Relaxed surfaces of TaS5 (P21/m)

Miller indices refer to the conventional cell with roughly a = 3.5 Å, b = 11.9 Å, c = 7.2 Å, beta = 104.0°. A slab's termination, or an adsorbate's site, needn't be the most stable one. Unless it was free, the lattice is the bulk crystal's, which may come from another functional.

A (012) slab (40 S and 8 Ta atoms), relaxed in r2SCAN+rVV10:
48
Lattice="3.4586 0 0 -1.722 24.481 0 0 0 30.1048" pbc="T T F"
S 2.096 3.11 7.177
S 2.16 1.138 7.846
Ta 0.393 2.647 8.956
S -0.208 5.044 9.428
S -1.128 23.633 9.905
S 0.613 21.039 10.051
S 2.274 3.585 10.506
S -0.692 16.425 10.568
S 0.427 0.972 10.799
S -0.677 14.422 11.07
S -1.213 19.246 11.421
Ta -1.104 21.785 11.648
Ta 1.041 15.807 12.343
S 1.004 18.366 12.736
S 0.638 23.281 12.757
S 0.601 9.882 13.116
S 2.347 12.367 13.236
S 2.85 4.946 13.537
S 0.606 21.34 13.467
S 1.07 13.754 13.898
S 2.844 2.942 14.034
S -0.654 16.179 14.036
S 2.369 7.775 14.424
Ta 2.359 10.322 14.802
Ta 1.114 4.33 15.303
S 1.104 6.878 15.681
S 0.629 11.711 16.071
S -1.053 22.955 16.069
S 2.403 0.899 16.207
S 0.623 9.706 16.568
S 1.145 17.793 16.638
S 1.126 2.286 16.869
S 2.872 4.771 16.988
S 1.114 15.853 17.348
S 0.747 20.767 17.369
Ta 0.71 23.327 17.761
Ta -0.604 17.349 18.457
S -0.494 19.888 18.684
S 0.692 0.23 19.035
S -0.412 13.68 19.306
S -1.015 22.708 19.537
S 1.199 11.067 19.599
S 1.138 18.095 20.053
S -0.58 15.5 20.2
S 0.223 9.609 20.677
Ta -0.378 12.006 21.149
S 1.313 13.515 22.259
S 1.378 11.543 22.928
